Relaxed structures: P213 ZrOS(100) on Pm-3m SrTiO3(100)

1 cell of ZrOS(100) on 2 of SrTiO3(100), with [001] along [011]; the film is strained by −3.3% and −3.3% in the plane and +3.7% along its normal. The learned potential PET-MAD placed the film on the substrate, for up to three pairs of terminations. DFT then relaxed up to 6 Å on each side of the interface, with the rest of the substrate held and the rest of the film rigid, and the same atoms of each slab alone.

The interface (44 O, 14 S, 10 Sr, 10 Ti and 14 Zr atoms), relaxed in r2SCAN+rVV10:
92
Lattice="3.902 3.902 0 -3.902 3.902 0 0 0 51.84" pbc="T T F"
O 1.948 1.948 6.522
O 1.948 5.85 6.522
Sr -3.898 3.904 6.731
Sr 0.004 3.904 6.731
Ti -1.95 1.952 8.423
Ti 1.952 1.952 8.423
O -0.001 1.949 8.468
O -1.952 3.9 8.467
O 1.95 3.9 8.467
O -0.001 5.851 8.468
O 1.95 1.949 10.434
O 1.95 5.851 10.434
Sr -3.9 3.903 10.476
Sr 0.002 3.903 10.476
Ti -1.951 1.951 12.369
O 0 1.951 12.369
Ti 1.951 1.951 12.369
O -1.951 3.902 12.369
O 1.951 3.902 12.369
O 0 5.853 12.369
Sr 0 0 14.32
O -1.951 1.951 14.32
O 1.951 1.951 14.32
Sr 0 3.902 14.32
Ti -1.951 1.951 16.271
O 0 1.951 16.271
Ti 1.951 1.951 16.271
O -1.951 3.902 16.271
O 1.951 3.902 16.271
O 0 5.853 16.271
Sr 0 0 18.222
O -1.951 1.951 18.222
O 1.951 1.951 18.222
Sr 0 3.902 18.222
O 1.91 3.898 20.089
O 0.007 5.896 20.102
O 0.008 1.91 20.217
Ti 1.933 1.979 20.158
O -1.907 3.899 20.238
Ti 1.924 5.848 20.184
Sr -0.026 3.966 22.066
O 1.847 5.681 22.135
O -1.806 5.996 22.113
Sr -0.015 7.771 22.06
O 0.04 2.205 23.711
O -2.217 3.929 23.84
Ti -1.989 5.712 24.016
Ti -1.714 1.85 24.099
O -0.008 5.699 24.236
O 2.477 3.93 24.394
Zr 0.148 7.102 25.828
O -1.771 2.508 25.892
S 1.154 1.666 26.369
O 2.924 3.858 27.404
S 0.218 5.055 27.387
Zr -1.157 1.927 27.819
Zr 2.338 2.368 28.767
O 0.321 2.541 29.152
S -2.365 3.738 29.289
S 2.254 4.475 30.26
O -0.477 5.663 30.404
Zr -0.254 3.669 30.813
Zr 0.224 7.125 31.682
O -1.697 3.033 32.172
S 0.974 1.835 32.261
S 0.273 5.035 33.215
O 2.976 3.804 33.305
Zr -1.119 1.882 33.793
Zr 2.303 2.366 34.642
O 0.321 2.556 35.129
S -2.351 3.755 35.219
S 2.253 4.457 36.175
O -0.448 5.686 36.263
Zr -0.26 3.704 36.751
Zr 0.224 7.125 37.6
O -1.697 3.033 38.09
S 0.974 1.835 38.179
S 0.273 5.035 39.133
O 2.976 3.804 39.223
Zr -1.119 1.882 39.712
Zr 2.321 2.352 40.56
O 0.335 2.56 41.023
S -2.362 3.744 41.121
S 2.252 4.463 42.116
O -0.462 5.672 42.215
Zr -0.26 3.691 42.633
Zr 0.137 7.113 43.577
O -1.76 3.098 43.97
S 0.948 1.875 44.053
S 0.344 4.964 45.168
Zr -1.151 1.771 45.333
O 3.171 3.834 45.299

The strained slab of P213 ZrOS(100) alone (14 O, 14 S and 14 Zr atoms), relaxed in r2SCAN+rVV10:
42
Lattice="3.902 3.902 0 -3.902 3.902 0 0 0 33.6" pbc="T T F"
O -1.723 2.849 7.196
Zr 0.339 7.15 7.159
S 1.026 1.764 7.329
S 0.227 5.047 8.442
O 2.928 3.857 8.545
Zr -1.103 1.957 8.901
Zr 2.315 2.359 9.862
O 0.331 2.564 10.273
S -2.361 3.748 10.382
S 2.256 4.466 11.38
O -0.471 5.665 11.486
Zr -0.253 3.678 11.93
Zr 0.218 7.122 12.786
O -1.704 3.03 13.276
S 0.968 1.832 13.365
S 0.267 5.032 14.319
O 2.97 3.801 14.409
Zr -1.125 1.879 14.898
Zr 2.297 2.363 15.747
O 0.315 2.553 16.233
S -2.357 3.752 16.324
S 2.247 4.454 17.28
O -0.454 5.683 17.368
Zr -0.266 3.701 17.855
Zr 0.218 7.122 18.705
O -1.704 3.03 19.195
S 0.968 1.832 19.284
S 0.267 5.032 20.238
O 2.97 3.801 20.327
Zr -1.125 1.879 20.816
Zr 2.315 2.349 21.665
O 0.329 2.557 22.128
S -2.369 3.741 22.225
S 2.246 4.46 23.221
O -0.468 5.669 23.32
Zr -0.266 3.688 23.737
Zr 0.131 7.11 24.681
O -1.766 3.095 25.075
S 0.941 1.872 25.158
S 0.338 4.961 26.273
Zr -1.157 1.768 26.438
O 3.165 3.831 26.404

The interface (44 O, 14 S, 10 Sr, 10 Ti and 14 Zr atoms), relaxed in r2SCAN+rVV10:
92
Lattice="3.902 3.902 0 -3.902 3.902 0 0 0 53.76" pbc="T T F"
O 1.948 1.948 7.249
O 1.948 5.85 7.249
Sr -3.898 3.904 7.457
Sr 0.004 3.904 7.457
Ti -1.95 1.952 9.149
Ti 1.952 1.952 9.149
O -0.001 1.949 9.195
O -1.952 3.9 9.194
O 1.95 3.9 9.194
O -0.001 5.851 9.195
O 1.95 1.949 11.16
Sr -3.9 3.903 11.203
Sr 0.002 3.903 11.203
O 1.95 5.851 11.16
Ti -1.951 1.951 13.095
O 0 1.951 13.095
Ti 1.951 1.951 13.095
O -1.951 3.902 13.095
O 1.951 3.902 13.095
O 0 5.853 13.095
Sr 0 0 15.046
O -1.951 1.951 15.046
O 1.951 1.951 15.046
Sr 0 3.902 15.046
Ti -1.951 1.951 16.997
O 0 1.951 16.997
Ti 1.951 1.951 16.997
O -1.951 3.902 16.997
O 1.951 3.902 16.997
O 0 5.853 16.997
Sr 0 0 18.948
O -1.951 1.951 18.948
O 1.951 1.951 18.948
Sr 0 3.902 18.948
O -0.008 2.002 20.834
O -2.004 3.91 20.781
Ti -1.909 1.948 20.909
Ti -1.929 5.804 20.884
O -0.012 5.821 20.936
O 1.986 3.913 21.005
Sr -3.845 3.867 22.821
Sr 0.038 3.859 22.809
O -2.085 5.634 22.839
O -1.877 2.208 22.854
O 1.983 3.912 24.382
O -0.051 5.761 24.468
Ti -1.816 5.908 24.717
O -0.055 2.028 24.848
Ti 2.064 5.707 24.775
O -2.127 3.965 25.338
O 1.53 5.592 26.74
S 2.655 2.781 26.978
Zr -2.668 3.642 27.227
Zr 0.966 4.171 28.189
O -1.071 4.183 28.468
S 0.091 1.58 28.672
S 0.828 6.205 29.698
O 1.986 3.506 29.838
Zr -1.67 5.39 30.14
Zr 2.723 4.962 31.107
O 0.811 0.885 31.534
S -0.447 3.588 31.648
S 2.764 2.884 32.608
O 1.565 5.555 32.697
Zr -2.53 3.634 33.186
Zr 0.892 4.117 34.035
O -1.09 4.307 34.521
S 0.14 1.604 34.612
S 0.842 6.208 35.568
O 2.043 3.535 35.656
Zr -1.671 5.455 36.143
Zr 2.715 4.974 36.993
O 0.794 0.883 37.483
S -0.436 3.586 37.572
S 2.764 2.884 38.526
O 1.565 5.555 38.615
Zr -2.53 3.634 39.104
Zr 0.892 4.117 39.953
O -1.09 4.307 40.44
S 0.14 1.604 40.53
S 0.848 6.192 41.503
O 2.048 3.553 41.588
Zr -1.691 5.475 42.024
Zr 2.653 4.959 43.011
O 0.775 0.842 43.338
S -0.432 3.536 43.411
S -1.102 6.691 44.405
O 1.531 5.531 44.724
Zr -2.507 3.726 45.021
Zr 0.753 3.771 45.65
O -0.987 4.175 46.269
S 0.192 1.429 46.538

The strained slab of P213 ZrOS(100) alone (14 O, 14 S and 14 Zr atoms), relaxed in r2SCAN+rVV10:
42
Lattice="3.902 3.902 0 -3.902 3.902 0 0 0 33.6" pbc="T T F"
S 2.595 2.91 6.878
O 1.439 5.657 7.101
Zr -2.86 3.506 7.681
Zr 0.984 4.142 8.358
O -1.109 4.265 8.648
S 0.044 1.63 8.966
O 2 3.515 10.037
S 0.795 6.222 9.952
Zr -1.686 5.396 10.361
Zr 2.727 4.96 11.339
O 0.806 0.888 11.776
S -0.45 3.596 11.871
S 2.762 2.886 12.839
O 1.563 5.558 12.929
Zr -2.532 3.636 13.418
Zr 0.89 4.12 14.266
S 0.138 1.606 14.843
O -1.092 4.309 14.753
S 0.84 6.21 15.799
O 2.041 3.537 15.887
Zr -1.673 5.458 16.375
Zr 2.713 4.977 17.224
O 0.792 0.885 17.714
S -0.438 3.588 17.803
S 2.762 2.886 18.757
O 1.563 5.558 18.847
Zr -2.532 3.636 19.336
Zr 0.89 4.12 20.185
O -1.092 4.309 20.671
S 0.138 1.606 20.762
S 0.846 6.194 21.735
O 2.046 3.555 21.82
Zr -1.693 5.477 22.256
Zr 2.652 4.961 23.242
O 0.774 0.844 23.57
S -0.434 3.538 23.642
S -1.104 6.693 24.637
O 1.529 5.533 24.956
Zr -2.508 3.728 25.253
Zr 0.751 3.773 25.881
O -0.989 4.177 26.501
S 0.19 1.431 26.77

The interface (44 O, 14 S, 10 Sr, 10 Ti and 14 Zr atoms), relaxed in r2SCAN+rVV10:
92
Lattice="3.902 3.902 0 -3.902 3.902 0 0 0 53.76" pbc="T T F"
O 0.046 1.98 7.384
O -1.913 3.937 7.378
O 1.989 3.937 7.378
O 0.046 5.881 7.384
Ti 1.89 1.905 7.472
Ti 1.89 5.806 7.472
Sr -0.035 3.886 9.212
Sr 3.867 3.886 9.212
O -1.932 1.957 9.312
O -1.932 5.859 9.312
Ti 1.908 1.948 11.28
O 0.022 1.952 11.263
O -1.923 3.902 11.263
O 1.979 3.902 11.263
Ti 1.908 5.85 11.28
O 0.022 5.854 11.263
Sr 0 0 13.202
O -1.951 1.951 13.202
O 1.951 1.951 13.202
Sr 0 3.902 13.202
Ti -1.951 1.951 15.153
O 0 1.951 15.153
Ti 1.951 1.951 15.153
O -1.951 3.902 15.153
O 1.951 3.902 15.153
O 0 5.853 15.153
Sr 0 0 17.104
O -1.951 1.951 17.104
O 1.951 1.951 17.104
Sr 0 3.902 17.104
Ti -1.951 1.951 19.055
O 0 1.951 19.055
Ti 1.951 1.951 19.055
O -1.951 3.902 19.055
O 1.951 3.902 19.055
O 0 5.853 19.055
O 1.914 1.915 20.981
O -1.904 2.006 21.018
Sr -3.895 3.9 20.992
Sr 0 3.888 20.979
O 1.887 3.927 22.868
Ti 1.949 5.809 22.896
O 0.026 5.893 22.889
Ti -1.91 5.827 23.049
O -0.033 1.869 23.064
O -1.894 3.866 23.085
O 2.043 2.143 24.812
Sr 0.063 3.805 24.792
Sr -3.846 3.887 24.878
O 1.747 5.712 25.142
O 0 1.277 27.067
Zr 2.042 5.744 27.137
S -1.18 4.239 27.396
S 1.852 3.582 28.379
O 0.619 6.326 28.489
Zr -3.363 4.393 28.889
Zr 0.069 4.817 29.817
O -1.924 5.006 30.25
S -0.729 2.288 30.327
S -0.003 6.917 31.344
O 1.173 4.205 31.446
Zr 1.388 2.221 31.891
Zr 1.858 5.666 32.746
O -0.064 1.574 33.236
S -1.294 4.278 33.325
S 1.907 3.576 34.279
O 0.707 6.247 34.369
Zr -3.387 4.325 34.858
Zr 0.035 4.809 35.706
O -1.947 4.999 36.193
S -0.717 2.296 36.283
S -0.015 6.9 37.239
O 1.185 4.227 37.327
Zr 1.373 2.245 37.815
Zr 1.858 5.666 38.664
O -0.064 1.574 39.154
S -1.294 4.278 39.243
S 1.907 3.576 40.197
O 0.707 6.247 40.287
Zr -3.387 4.325 40.776
Zr 0.053 4.795 41.625
O -1.933 5.003 42.088
S -0.729 2.285 42.185
S -0.016 6.906 43.18
O 1.172 4.213 43.28
Zr 1.374 2.232 43.697
Zr 1.771 5.654 44.641
O -0.126 1.639 45.035
S -1.321 4.318 45.117
S 1.978 3.505 46.232
Zr -3.419 4.214 46.398
O 0.903 6.277 46.364
